Relaxed structures: amorphous SiO2/HfO2 with an oxide layer of 75% Be and 25% Na

Each slab has the added oxide between SiO2 below and HfO2 above. Learned potentials melted, quenched and relaxed it. DFT then relaxed only its middle, for up to 12 steps.

A slab (Be6Hf24Na2O103Si24), relaxed in r2SCAN:
159
Lattice="10.5 0 0 0 10.5 0 0 0 28" pbc="T T F"
O 8.869 8.301 5.358
O 10.175 5.834 5.48
O 0.759 0.532 5.616
O 6.502 7.397 5.606
O 6.655 10.052 5.609
O 6.299 2.237 5.745
O 0.396 3.266 5.661
O 8.28 4 5.76
O 0.887 8.255 5.92
Si 10.03 7.358 6.046
Si 7.415 8.677 6.003
Si 9.808 4.388 6.154
O 5.803 4.938 6.158
Si 6.811 3.659 6.352
Si 0.844 1.93 6.466
Si 6.358 0.833 6.59
Si 0.954 9.727 6.602
Si 6.037 6.415 6.801
O 2.39 1.992 7.029
O 4.859 0.7 7.306
O 2.43 9.941 7.27
O 4.779 7.23 7.443
O 7.738 0.859 7.488
O 9.678 7.114 7.61
O 7.6 8.695 7.645
O 10.159 9.803 7.624
Si 3.263 0.778 7.74
O 10.222 1.77 7.666
O 9.866 4.404 7.769
O 6.827 3.411 7.948
O 7.197 6.24 7.96
Si 9.21 0.554 8.135
Si 8.287 7.394 8.378
O 2.878 5.903 8.51
O 4.265 3.652 8.767
Si 3.914 7.117 8.786
Si 5.836 3.281 9.247
O 2.982 1.035 9.327
O 1.49 3.823 9.279
Si 10.382 4.154 9.255
Si 2.962 4.488 9.319
O 3.237 8.354 9.578
O 9.086 0.404 9.717
O 9.494 2.966 9.865
O 5.039 6.664 9.877
O 8.722 7.763 9.899
O 6.245 1.88 9.999
O 9.99 5.385 10.231
O 6.034 4.352 10.431
O 0.924 8.064 10.506
Si 9.639 1.586 10.657
Si 2.327 1.088 10.825
O 3.41 4.86 10.847
Si 4.934 5.438 10.908
O 0.708 1.434 11.007
Si 9.893 8.072 11.014
Si 2.403 8.543 10.982
Si 6.749 1.226 11.426
O 2.418 10.087 11.386
O 6.644 10.142 11.405
O 8.413 1.772 11.796
O 3.139 2.043 11.81
Si 9.402 5.395 11.766
O 9.59 9.372 11.909
O 7.796 5.459 11.953
O 9.829 6.922 12.215
O 5.261 5.946 12.373
O 2.973 7.874 12.376
Be 6.153 9.151 12.446
O 9.91 4.122 12.555
O 5.838 1.768 12.658
Be 4.268 1.877 12.826
O 7.04 7.857 12.771
Si 6.755 6.239 12.902
Be 9.313 2.812 12.956
O 4.947 9.33 13.434
Hf 8.747 8.828 13.634
Na 1.709 2.179 13.828
Si 3.726 8.3 13.803
O 9.921 2.008 14.025
O 7.518 10.334 14.121
O 4.007 1.584 14.311
O 6.73 5.727 14.414
O 4.037 6.934 14.697
Hf 5.719 0.749 14.757
O 9.005 7.334 14.978
O 2.819 8.958 15.016
O 9.992 9.752 14.953
Hf 8.968 1.037 15.414
O 7.031 2.172 15.444
Be 5.448 6.415 15.394
Be 7.703 6.482 15.524
Be 2.807 7.271 15.826
O 6.483 7.577 15.875
O 1.316 6.964 16.158
Hf 10.35 8.227 16.339
O 5.162 10.093 16.376
O 7.915 5.318 16.632
O 5.127 5.35 16.568
O 8.009 10.326 16.806
Hf 6.571 3.735 16.853
Hf 3.284 9.562 17
O 9.974 1.546 17.06
O 1.229 9.727 17.063
O 3.613 7.671 17.342
Hf 6.733 8.888 17.345
O 4.938 2.61 17.427
O 8.847 7.856 17.656
Na 1.173 4.768 17.924
O 2.007 2.518 18.032
O 7.7 2.776 18.086
Hf 0.964 0.833 18.308
Hf 4.738 6.139 18.38
Hf 8.162 0.962 18.517
Hf 8.19 6.106 18.496
O 6.299 7.442 18.632
O 3.007 0.168 18.717
Hf 3.768 2.584 18.873
O 3.326 4.686 18.917
O 6.359 4.909 18.886
O 6.553 10.293 18.93
O 9.76 5.123 18.983
O 9.837 10.422 19.048
O 1.127 1.082 20.591
O 4.631 1.078 20.59
O 8.136 1.081 20.594
O 1.131 6.333 20.603
O 4.633 6.328 20.599
O 8.139 6.33 20.598
O 1.134 3.806 20.798
O 4.631 3.801 20.788
O 8.136 3.804 20.793
O 1.135 9.053 20.79
O 4.636 9.051 20.784
O 8.139 9.053 20.788
Hf 2.884 4.92 21.086
Hf 6.383 4.919 21.079
Hf 9.885 4.922 21.087
Hf 2.885 10.168 21.07
Hf 6.387 10.168 21.073
Hf 9.886 10.172 21.076
Hf 1.133 2.33 22.18
Hf 4.631 2.33 22.176
Hf 8.133 2.333 22.18
Hf 1.136 7.586 22.185
Hf 4.637 7.584 22.18
Hf 8.138 7.584 22.181
O 2.881 1.037 22.541
O 6.383 1.037 22.546
O 9.883 1.04 22.551
O 2.885 3.479 22.613
O 6.38 3.479 22.603
O 9.883 3.481 22.613
O 2.885 6.291 22.557
O 6.388 6.289 22.551
O 9.885 6.292 22.561
O 2.888 8.734 22.604
O 6.387 8.731 22.602
O 9.887 8.736 22.608

A slab (Be6Hf24Na2O103Si24), relaxed in r2SCAN:
159
Lattice="10.5 0 0 0 10.5 0 0 0 28" pbc="T T F"
O 4.819 0.511 5.478
O 2.461 5.691 5.641
O 5.513 8.206 5.629
O 1.726 8.403 5.744
O 7.354 10.024 5.745
O 10.147 10.12 5.718
O 2.208 0.648 5.806
O 3.628 3.132 5.832
O 5.112 5.533 5.818
O 7.657 6.452 5.783
O 10.402 6.494 6.011
Si 5.764 9.775 6.073
Si 3.611 1.467 6.154
Si 3.704 4.766 6.244
Si 6.106 6.777 6.221
Si 1.202 9.896 6.224
Si 1.471 6.856 6.279
Si 8.765 9.824 6.562
Si 8.962 6.721 6.753
O 8.879 8.307 7.158
O 5.441 9.821 7.68
O 8.666 0.412 7.752
O 3.866 1.414 7.754
O 6.324 6.992 7.827
O 1.096 9.805 7.828
O 8.414 3.063 7.899
O 3.632 4.993 7.865
O 1.766 6.825 7.888
O 8.94 5.704 8.033
Si 7.987 1.631 8.549
Si 5.03 0.634 8.571
O 6.371 1.542 8.621
Si 3.048 6.274 8.709
Si 8.961 4.293 8.829
O 4.09 7.516 8.908
O 0.04 3.918 9.19
Si 5.647 7.293 9.282
Na 0.099 7.268 9.375
Si 0.89 10.161 9.444
O 0.928 1.294 9.495
O 9.856 9.618 9.694
O 8.886 1.859 9.916
Si 10.437 2.457 10.026
O 8.31 7.602 10.02
O 4.818 0.343 10.133
O 2.47 5.797 10.145
O 8.218 4.736 10.195
O 5.86 8.539 10.199
O 6.171 6.107 10.319
O 1.827 9.377 10.466
Si 7.776 6.216 10.75
Si 8.691 9.117 10.691
O 7.468 10.187 10.844
Si 5.837 9.896 11.037
O 0.232 2.901 11.501
O 0.41 6.69 11.529
Na 5.582 4.161 11.71
Si 1.982 6.204 11.688
Be 2.213 8.983 11.979
O 2.929 7.472 12.141
O 9.369 8.748 12.08
O 8.37 6.322 12.242
O 5.254 9.808 12.491
Si 9.728 7.242 12.604
O 2.182 5.064 12.755
Si 10.409 2.66 13.064
O 8.842 2.252 13.173
O 4.881 5.622 13.276
Be 3.993 6.866 13.282
O 1.855 9.626 13.291
O 0.905 1.511 13.517
O 6.352 3.128 13.676
O 0.26 4.027 13.81
O 10.245 7.334 14.048
O 7.301 8.865 14.031
Si 1.082 0.101 14.302
Si 7.731 2.538 14.314
Si 1.779 4.432 14.34
O 3.221 3.63 14.437
O 4.101 7.794 14.526
Hf 5.381 9.309 14.479
Hf 4.986 4.301 14.755
O 10.073 10.177 14.76
O 4.623 0.553 15.134
O 7.273 1.091 15.051
O 1.74 5.879 15.198
O 8.308 3.492 15.444
Be 0.46 7.057 15.352
Hf 8.292 9.727 15.423
Be 5.754 1.478 15.522
O 1.841 0.482 15.714
O 1.306 3.507 15.96
Be 3.382 0.32 16.237
O 4.708 5.66 16.181
O 9.929 6.355 16.33
O 1.344 8.158 16.298
O 6.431 9.243 16.347
O 5.616 2.741 16.375
Hf 3.242 7.322 16.435
O 3.812 9.318 16.845
O 7.384 5.423 17.04
Hf 0.781 5.049 17.093
O 9.021 8.796 17.122
O 9.752 2.01 17.338
O 3.345 1.471 17.385
Hf 1.272 1.941 17.356
Hf 8.296 3.382 17.417
O 2.353 6.022 17.75
Hf 0.358 9.012 17.817
Hf 5.645 5.593 18.003
Hf 8.748 6.631 17.957
O 4.448 7.281 18.113
Hf 5.475 9.06 18.056
O 9.558 4.676 18.165
Hf 4.875 2.283 18.305
O 1.103 0.226 18.514
O 4.204 4.185 18.493
O 5.905 0.464 18.579
O 6.63 3.618 18.64
O 1.598 3.731 18.563
O 6.842 7.386 18.602
Be 2.863 4.909 18.735
O 0.099 7.311 18.728
O 2.836 2.066 20.239
O 2.832 5.565 20.238
O 2.837 9.079 20.24
O 8.089 2.067 20.257
O 8.084 5.57 20.256
O 8.092 9.076 20.257
O 0.306 2.067 20.443
O 5.563 2.069 20.449
O 0.304 5.565 20.439
O 5.558 5.57 20.442
O 0.309 9.068 20.444
O 5.564 9.071 20.448
Hf 1.424 0.319 20.725
Hf 6.678 0.32 20.742
Hf 1.42 3.816 20.722
Hf 6.674 3.819 20.739
Hf 1.419 7.317 20.721
Hf 6.673 7.32 20.739
Hf 4.083 2.068 21.829
Hf 9.341 2.064 21.839
Hf 4.082 5.568 21.827
Hf 9.338 5.565 21.838
Hf 4.086 9.072 21.828
Hf 9.343 9.067 21.84
O 2.792 0.323 22.2
O 8.047 0.319 22.218
O 2.789 3.82 22.196
O 8.043 3.818 22.213
O 2.789 7.32 22.19
O 8.043 7.319 22.213
O 5.233 0.319 22.262
O 10.49 0.316 22.26
O 5.229 3.821 22.257
O 10.486 3.815 22.257
O 5.228 7.319 22.258
O 10.486 7.313 22.255

A slab (Be6Hf24Na2O103Si24), relaxed in r2SCAN:
159
Lattice="10.5 0 0 0 10.5 0 0 0 28" pbc="T T F"
O 3.032 5.545 5.485
O 1.016 7.548 5.519
O 3.666 2.724 5.562
O 10.329 9.98 5.71
O 8.821 7.913 5.786
O 4.324 0.111 5.946
O 6.169 8.656 5.91
O 1.853 0.997 6.093
O 6.963 6.157 6.15
O 3.54 8.05 6.147
O 9.912 2.078 6.206
Si 2.386 6.914 6.167
Si 10.304 8.427 6.188
Si 3.625 4.202 6.251
Si 3.38 1.358 6.413
Si 0.332 0.782 6.528
Si 7.364 7.682 6.453
Si 4.714 9.126 6.491
O 7.902 3.769 6.638
O 5.187 4.408 6.619
O 10.488 4.592 6.93
Si 6.7 4.818 6.996
Si 9.413 3.357 7.074
O 2.556 3.998 7.475
O 1.871 6.428 7.651
O 10.494 8.426 7.818
Si 1.29 4.928 7.886
O 3.558 1.579 8.02
O 0.295 0.471 8.132
O 7.48 7.823 8.053
O 4.841 9.188 8.092
O 9.469 2.91 8.634
O 6.757 5.049 8.607
Si 10.331 9.633 8.908
O 4.78 6.564 9.111
O 4.723 3.605 9.234
Si 3.556 2.411 9.388
O 0.715 4.675 9.432
Si 4.895 8.194 9.393
O 8.764 9.659 9.391
Si 7.761 8.368 9.536
O 1.866 2.543 9.645
Si 5.455 5.086 9.607
Si 0.289 3.004 9.685
O 6.289 8.621 10.155
O 0.726 9.557 10.235
O 3.655 8.632 10.312
O 1.651 6.921 10.55
O 8.502 7.279 10.452
O 4.102 1.449 10.563
Be 0.714 5.798 10.64
O 10.143 2.511 11.059
O 5.763 5.16 11.156
Si 2.839 7.649 11.312
O 10.125 5.657 11.639
Si 0.61 9.388 11.833
Si 9.211 6.937 11.873
O 3.786 6.676 12.089
Si 4.316 1.543 12.166
Be 5.077 5.895 12.305
O 9.986 8.345 12.312
O 2.08 8.832 12.356
O 0.182 0.302 12.5
Si 10.099 1.827 12.532
O 5.889 2.007 12.452
O 3.281 2.796 12.541
O 3.943 0.19 12.938
O 8.552 1.78 13.072
O 8.23 6.777 13.128
O 0.68 2.624 13.448
Si 7.034 2.296 13.575
Be 3.056 9.516 13.626
Si 2.244 3.052 13.746
O 5.626 6.059 13.755
O 7.289 3.784 14.18
Na 8.554 8.883 14.287
O 3.786 8.159 14.381
O 2.322 4.471 14.476
Hf 8.293 5.496 14.643
Si 5.161 7.297 14.626
O 10.171 5.297 14.737
Na 5.21 10.346 14.693
O 6.356 8.41 14.813
O 6.426 1.622 14.934
O 2.783 2.049 14.944
O 2.325 9.94 14.993
Be 1.169 5.38 15.094
Be 1.882 0.831 15.345
O 1.714 6.567 16.011
O 7.824 6.657 16.232
O 4.899 6.842 16.23
Hf 2.82 8.257 16.335
O 0.847 1.35 16.396
Hf 6.716 2.962 16.483
O 4.864 4.031 16.515
O 8.46 1.736 16.583
Hf 3.02 3.292 16.643
O 8.369 4.221 16.575
O 4.74 9.412 16.727
O 1.178 4.158 16.766
O 8.415 9.274 16.758
Hf 6.597 8.291 16.89
O 0.988 8.983 16.985
Hf 10.025 2.914 17.114
Be 10.051 8.48 17.517
O 3.209 1.604 17.644
O 6.261 1.554 17.808
Hf 4.812 5.668 18.028
Hf 1.304 5.865 17.998
O 10.004 6.944 17.954
Hf 1.165 0.208 18.094
Hf 8.264 0.366 18.067
Hf 8.246 5.695 18.064
O 3.053 6.958 18.112
Hf 4.687 0.287 18.155
O 6.473 6.906 18.37
O 3.071 4.414 18.464
O 6.545 4.364 18.463
O 10.04 1.601 18.565
O 9.934 4.408 18.584
O 9.925 9.614 18.647
O 2.928 9.722 18.591
O 6.546 9.652 18.566
O 1.237 0.309 20.218
O 4.745 0.311 20.212
O 8.247 0.305 20.221
O 1.234 5.556 20.218
O 4.743 5.556 20.214
O 8.239 5.555 20.218
O 1.238 3.032 20.406
O 4.741 3.034 20.407
O 8.238 3.027 20.407
O 1.242 8.284 20.409
O 4.746 8.286 20.397
O 8.248 8.281 20.409
Hf 2.988 4.152 20.699
Hf 6.492 4.152 20.701
Hf 9.987 4.151 20.699
Hf 2.995 9.403 20.695
Hf 6.498 9.404 20.696
Hf 9.995 9.404 20.707
Hf 1.24 1.567 21.798
Hf 4.742 1.569 21.796
Hf 8.24 1.567 21.802
Hf 1.239 6.818 21.798
Hf 4.742 6.821 21.791
Hf 8.241 6.816 21.799
O 2.996 0.279 22.163
O 6.492 0.28 22.165
O 9.995 0.278 22.178
O 2.989 2.72 22.226
O 6.49 2.721 22.231
O 9.989 2.719 22.227
O 2.99 5.531 22.164
O 6.492 5.53 22.17
O 9.989 5.527 22.17
O 2.995 7.97 22.22
O 6.49 7.971 22.221
O 9.992 7.969 22.234

A slab (Be6Hf24Na2O103Si24), relaxed in r2SCAN:
159
Lattice="10.5 0 0 0 10.5 0 0 0 28" pbc="T T F"
O 9.397 2.346 5.383
O 0.727 4.237 5.417
O 8.346 4.826 5.39
Si 9.644 3.925 5.785
O 1.41 1.772 5.853
O 10.32 10.194 5.874
O 6.551 6.678 5.997
O 3.377 3.662 6.061
Si 10.37 1.303 6.169
Si 1.814 3.294 6.263
O 2.364 9.515 6.378
Si 7.235 5.285 6.507
O 4.699 8.564 6.602
O 6.019 4.172 6.652
Si 0.819 9.331 6.829
O 4.219 6.012 6.922
Si 4.443 4.417 7.044
Si 5.361 7.169 6.989
O 0.429 7.787 7.157
O 9.6 4.135 7.372
Si 3.451 9.07 7.506
O 9.992 1.498 7.751
O 1.483 3.366 7.861
O 7.773 5.666 8.016
O 2.749 7.837 8.344
O 0.869 9.965 8.329
Si 0.24 4.218 8.491
Si 1.226 7.245 8.506
O 5.928 7.349 8.517
O 4.053 10.207 8.509
O 4.112 3.984 8.569
O 0.948 5.666 8.602
Si 10.428 0.563 9.004
Si 6.986 6.351 9.243
O 8.941 0.145 9.389
O 6.467 10.062 9.586
O 0.227 7.817 9.744
O 6.159 2.772 9.787
O 10.211 3.654 9.919
Si 5.097 3.969 9.903
Si 4.858 9.962 9.935
O 6.081 5.284 10.055
O 0.721 1.222 10.194
O 8.214 6.827 10.167
Si 7.835 10.257 10.442
Be 5.99 1.546 10.586
Na 8.077 3.835 10.812
Si 9.444 7.756 10.755
O 4.682 8.599 10.775
O 4.668 0.777 10.902
Si 0.469 2.601 10.987
O 1.924 3.202 11.205
O 8.528 9.053 11.215
O 4.341 3.855 11.332
O 7.357 1.055 11.366
O 10.034 7.274 12.148
O 10.063 2.424 12.272
Si 3.082 3.486 12.284
Si 4.248 8.288 12.348
O 3.166 7.124 12.391
Be 4.378 0.673 12.61
O 3.649 9.753 12.792
O 7.141 3.178 12.85
Si 7.131 1.514 13.034
O 8.56 5.46 12.982
O 0.861 10.219 12.954
O 3.378 2.089 13.192
O 5.693 0.98 13.337
O 2.547 4.571 13.298
O 5.518 7.809 13.3
Si 9.372 6.835 13.572
Be 2.226 9.718 13.605
Na 0.158 4.111 13.671
O 8.361 0.933 13.812
Si 7.549 4.467 13.779
Hf 10.338 0.94 13.93
Hf 2.41 6.421 14.148
O 6.304 5.358 14.23
O 0.182 6.185 14.311
O 8.53 7.859 14.43
O 1.12 2.386 14.544
O 2.072 8.39 14.49
Si 5.61 6.802 14.611
Si 2.624 1.836 14.725
O 2.552 0.234 14.885
O 8.441 3.83 14.969
O 4.145 6.389 15.1
Be 7.755 8.583 15.698
O 0.014 0.218 15.934
Be 0.343 6.224 15.92
O 6.39 7.466 15.886
O 7.221 10.139 15.95
O 1.833 5.582 16.044
O 3.308 2.42 16.05
O 0.361 7.742 16.346
Hf 1.667 9.278 16.271
Hf 8.535 4.107 16.884
O 9.738 5.631 16.909
O 2.903 7.847 17.204
O 6.938 2.497 17.256
O 8.288 8.341 17.264
Hf 6.619 0.396 17.535
O 6.854 5.061 17.614
O 2.965 10.446 17.638
O 9.729 2.736 17.687
Hf 10.04 0.563 17.831
Hf 2.716 5.611 17.773
Hf 3.02 2.195 18.002
O 4.146 4.035 18.03
Hf 6.666 7.248 17.964
Hf 9.985 7.505 18.131
O 5.623 9.182 18.147
O 0.46 9.369 18.213
O 1.684 3.838 18.272
Hf 5.935 3.542 18.555
Hf 3.714 8.848 18.596
O 8.24 0.57 18.703
O 4.912 1.558 18.704
Be 0.43 3.013 18.657
O 4.704 6.712 18.742
O 1.145 1.494 18.756
O 1.265 6.502 18.828
O 8.308 6.553 18.929
O 3.058 2.614 20.405
O 6.558 2.615 20.406
O 10.052 2.617 20.407
O 3.057 7.865 20.417
O 6.559 7.867 20.419
O 10.051 7.869 20.419
O 3.059 0.087 20.603
O 6.561 0.087 20.606
O 10.059 0.089 20.606
O 3.06 5.34 20.609
O 6.562 5.34 20.61
O 10.06 5.342 20.613
Hf 1.31 1.203 20.888
Hf 4.811 1.202 20.888
Hf 8.309 1.205 20.891
Hf 1.31 6.455 20.902
Hf 4.812 6.454 20.902
Hf 8.31 6.458 20.906
Hf 3.06 3.865 21.991
Hf 6.561 3.864 21.994
Hf 10.06 3.866 21.994
Hf 3.06 9.12 21.997
Hf 6.56 9.12 22
Hf 10.059 9.122 22.001
O 1.309 2.572 22.359
O 4.81 2.571 22.36
O 8.308 2.572 22.366
O 1.313 5.012 22.425
O 4.81 5.011 22.424
O 8.312 5.013 22.426
O 1.307 7.826 22.372
O 4.809 7.825 22.374
O 8.307 7.826 22.381
O 1.311 10.267 22.419
O 4.809 10.267 22.42
O 8.31 10.269 22.422

A slab (Be6Hf24Na2O103Si24), relaxed in r2SCAN:
159
Lattice="10.5 0 0 0 10.5 0 0 0 28" pbc="T T F"
O 9.19 0.723 5.338
O 6.332 1.3 5.318
O 3.861 0.31 5.481
O 1.359 10.039 5.564
O 3.289 8.157 5.745
O 3.444 5.372 5.897
Si 7.74 1.018 6.092
Si 2.856 9.693 6.127
Si 10.483 0.13 6.209
Si 4.929 1.329 6.171
O 4.402 2.863 6.252
Si 3.821 6.833 6.524
O 5.456 6.79 6.541
Si 3.469 4.04 6.847
O 7.414 4.981 6.811
O 1.947 3.514 6.897
O 8.003 7.577 6.907
O 7.447 10.14 6.874
O 9.841 3.925 7.045
O 0.426 1.409 7.08
O 7.867 2.301 7.079
O 9.927 9.384 7.083
Si 6.879 6.454 7.236
Si 0.567 2.962 7.471
Si 8.284 3.799 7.506
Si 8.409 9.022 7.512
O 5.157 0.792 7.705
O 3.045 9.826 7.757
O 3.082 6.84 8.002
O 3.98 4.497 8.352
O 5.314 8.679 8.525
Si 4.472 10.071 8.531
O 6.716 6.516 8.855
O 0.556 2.949 9.089
O 8.104 3.951 9.098
O 8.279 9.181 9.104
Si 3.487 5.816 9.199
O 2.633 2.019 9.568
Si 5.782 7.577 9.65
Si 9.644 3.769 9.861
O 2.362 5.047 10.064
O 4.528 10.468 10.085
O 10.288 5.165 10.224
O 4.481 6.702 10.159
Si 2.755 3.479 10.379
O 0.028 0.862 10.649
Si 1.49 1.49 10.723
O 4.334 3.618 10.697
Si 8.268 8.491 10.683
Na 0.811 9.089 10.717
O 6.639 8.252 10.846
O 8.917 7.038 11.012
O 9.147 3.06 11.212
O 2.334 0.238 11.392
Si 3.95 0.258 11.546
O 1.725 2.921 11.547
Si 10.26 6.186 11.518
O 1.004 7.129 11.702
O 9.105 9.425 11.712
Be 9.587 0.45 11.883
O 6.542 3.243 11.95
Si 4.941 3.177 12.107
O 4.455 1.621 12.287
Si 8.003 2.7 12.261
O 8.128 1.128 12.553
O 4.304 9.63 12.635
Na 3.026 7.379 12.746
O 10.032 5.178 12.846
O 4.33 4.234 13.136
O 0.068 0.315 13.248
Be 9.782 9.438 13.601
O 8.413 3.259 13.765
Si 9.896 4.039 13.992
O 0.425 2.77 14.087
Si 0.814 1.204 14.425
O 2.413 0.993 14.537
O 8.51 9.782 14.468
Hf 4.138 10.389 14.461
O 5.834 1.093 14.596
Si 4.345 4.954 14.605
O 4.293 6.551 14.563
O 0.056 8.558 14.656
Hf 7.702 1.113 14.752
O 2.85 8.77 14.843
O 5.707 4.368 15.269
Be 1.428 8.469 15.314
O 3.031 4.391 15.399
Be 4.127 7.877 15.448
O 9.751 4.648 15.464
O 5.346 9.038 15.47
O 0.085 0.683 15.854
Be 6.702 9.042 16.206
Hf 9.464 9.328 16.285
O 7.548 10.402 16.518
O 7.795 2.386 16.599
O 7.842 7.955 16.682
O 4.275 2.245 16.905
O 1.01 8.302 16.904
Hf 5.99 3.554 17.005
O 3.709 7.85 16.991
O 0.786 2.945 17.116
Hf 2.712 3.733 17.196
Hf 9.333 3.832 17.213
O 7.453 4.85 17.595
Be 2.511 8.799 17.617
O 4.564 4.735 17.822
O 2.501 10.405 17.941
O 2.163 5.465 18.083
O 9.58 10.483 18.121
Hf 0.707 1.234 18.225
O 9.77 5.489 18.168
Hf 7.641 0.963 18.338
Hf 7.843 6.711 18.291
Hf 4.101 6.575 18.405
Hf 0.717 6.846 18.41
Hf 4.233 0.968 18.452
O 5.905 10.426 18.488
O 6.109 2.444 18.834
O 9.42 2.445 18.822
O 5.98 7.32 18.811
O 2.531 2.373 18.892
O 9.464 7.848 18.898
O 2.454 7.886 18.988
O 0.733 1.285 20.511
O 4.23 1.286 20.512
O 7.732 1.285 20.512
O 0.734 6.536 20.515
O 4.231 6.535 20.516
O 7.729 6.537 20.516
O 0.731 3.807 20.703
O 4.231 3.808 20.708
O 7.732 3.808 20.706
O 0.731 9.057 20.706
O 4.234 9.06 20.705
O 7.73 9.057 20.709
Hf 2.48 2.689 20.996
Hf 5.981 2.69 20.996
Hf 9.481 2.689 20.996
Hf 2.482 7.94 20.999
Hf 5.98 7.938 21.002
Hf 9.481 7.939 21
Hf 0.732 0.024 22.092
Hf 4.233 0.024 22.094
Hf 7.732 0.023 22.095
Hf 0.732 5.273 22.094
Hf 4.23 5.274 22.097
Hf 7.731 5.273 22.095
O 2.48 1.313 22.469
O 5.982 1.308 22.463
O 9.481 1.309 22.465
O 2.478 4.122 22.523
O 5.982 4.118 22.525
O 9.482 4.12 22.523
O 2.481 6.564 22.471
O 5.978 6.559 22.471
O 9.481 6.56 22.469
O 2.483 9.374 22.522
O 5.98 9.367 22.53
O 9.482 9.37 22.527

A slab (Be6Hf24Na2O103Si24), relaxed in r2SCAN:
159
Lattice="10.5 0 0 0 10.5 0 0 0 28" pbc="T T F"
O 3.067 4.83 5.379
O 4.667 7.1 5.447
O 5.625 4.54 5.499
O 2.52 8.545 5.574
O 5.421 1.825 5.76
O 1.335 2.779 5.789
O 0.708 10.421 5.831
Si 4.436 5.567 5.893
O 0.04 7.7 5.909
O 4.965 9.688 5.892
O 9.241 5.176 6.019
Si 4.02 8.399 6.183
O 3.071 0.876 6.28
O 7.597 3.036 6.258
Si 1.106 8.886 6.292
Si 1.522 1.25 6.394
Si 5.995 3.208 6.364
Si 2.011 4.146 6.421
Si 4.64 0.647 6.525
Si 10.241 6.297 6.687
O 1.077 5.396 6.875
Si 8.636 4.002 6.989
O 4.352 5.691 7.514
O 9.753 3.099 7.73
O 2.792 3.655 7.774
O 3.855 8.33 7.813
O 1.115 1.322 7.939
O 5.402 3.393 7.888
O 1.316 8.785 7.918
O 5.012 0.699 8.11
O 7.817 4.798 8.145
O 9.558 6.74 8.106
Si 4.153 4.334 8.373
Si 10.461 2.067 8.748
Si 2.661 8.774 8.835
Si 8.626 5.834 9.075
O 9.59 0.942 9.399
Si 4.464 0.578 9.645
O 3.192 10.047 9.649
O 7.55 6.841 9.773
O 0.592 3.133 9.857
O 4.103 4.73 9.896
O 2.29 7.595 9.909
O 3.869 1.953 10.291
O 9.236 4.945 10.273
O 5.579 0.151 10.726
Be 9.27 0.591 10.793
Si 0.048 4.201 10.935
O 7.659 9.324 10.885
O 1.086 5.46 11.122
Si 7.861 7.759 11.053
O 7.989 1.282 11.333
Si 1.968 6.801 11.261
O 9.474 7.646 11.299
Si 4.106 4.923 11.472
Si 6.934 0.103 11.646
Na 7.67 3.536 11.558
Si 3.206 2.088 11.786
O 10.365 10.238 11.772
O 1.719 1.608 11.896
O 5.633 5.099 11.947
O 3.36 6.293 11.912
O 3.392 3.671 12.185
Si 10.319 8.683 12.169
O 9.993 3.523 12.275
O 1.3 7.926 12.299
O 7.056 7.272 12.357
Be 0.987 0.657 12.801
O 4.069 1.225 12.896
Si 6.357 6.034 13.103
O 6.855 10.419 13.233
Be 9.586 2.483 13.312
O 7.356 4.962 13.718
O 9.944 8.617 13.76
O 2.054 10.188 13.791
O 8.165 2.298 13.9
O 0.102 1.402 13.966
O 5.212 6.62 14.13
Si 3.523 0.362 14.15
Be 7.472 0.83 14.372
O 2.338 6.735 14.579
O 4.469 9.617 14.601
Hf 1.282 8.336 14.668
O 4.795 3.795 14.809
Hf 6.796 3.401 14.877
Hf 3.737 5.543 15.161
O 8.733 0.115 15.272
Si 10.214 0.808 15.439
O 7.298 7.49 15.382
O 3.505 1.359 15.48
O 6.339 1.463 15.454
Hf 5.458 8.232 15.66
Hf 8.856 8.549 15.652
Be 3.887 2.937 15.871
O 0.045 7.453 15.923
O 0.543 9.982 16.072
O 2.89 4.186 16.362
O 7.421 4.176 16.489
O 6.638 9.696 16.543
O 10.35 1.932 16.566
O 4.36 6.726 16.655
Hf 5.076 0.672 16.825
O 4.182 9.235 17.178
O 4.635 2.639 17.381
Na 0.459 6.071 17.703
O 9.008 8.642 17.687
Hf 0.41 9.457 18.244
O 1.88 8.219 18.348
Hf 3.409 4.022 18.353
Hf 7.489 4.244 18.399
Hf 3.801 7.684 18.434
Hf 7.342 9.641 18.418
Hf 0.127 2.118 18.512
O 6.149 7.981 18.598
O 1.783 3.152 18.679
O 2.643 5.85 18.739
O 1.495 0.498 18.782
O 5.835 0.49 18.75
O 8.984 3.121 18.81
O 8.408 5.949 18.755
O 9.183 0.353 18.888
O 5.747 5.496 18.909
Be 6.935 6.7 18.968
O 0.273 4.282 20.509
O 3.77 4.28 20.511
O 7.27 4.281 20.509
O 0.272 9.532 20.507
O 3.771 9.531 20.508
O 7.272 9.531 20.506
O 0.273 1.559 20.702
O 3.773 1.558 20.703
O 7.272 1.558 20.701
O 0.273 6.809 20.703
O 3.772 6.807 20.706
O 7.273 6.808 20.701
Hf 2.022 0.446 20.992
Hf 5.522 0.445 20.991
Hf 9.023 0.446 20.99
Hf 2.021 5.694 20.994
Hf 5.522 5.694 20.994
Hf 9.023 5.695 20.993
Hf 0.273 3.03 22.092
Hf 3.773 3.03 22.093
Hf 7.272 3.03 22.092
Hf 0.273 8.282 22.092
Hf 3.773 8.281 22.093
Hf 7.273 8.281 22.089
O 2.023 1.883 22.516
O 5.522 1.885 22.516
O 9.022 1.883 22.515
O 2.019 4.325 22.469
O 5.522 4.326 22.468
O 9.022 4.324 22.465
O 2.022 7.134 22.518
O 5.524 7.136 22.516
O 9.023 7.134 22.517
O 2.02 9.576 22.466
O 5.523 9.576 22.465
O 9.021 9.575 22.463
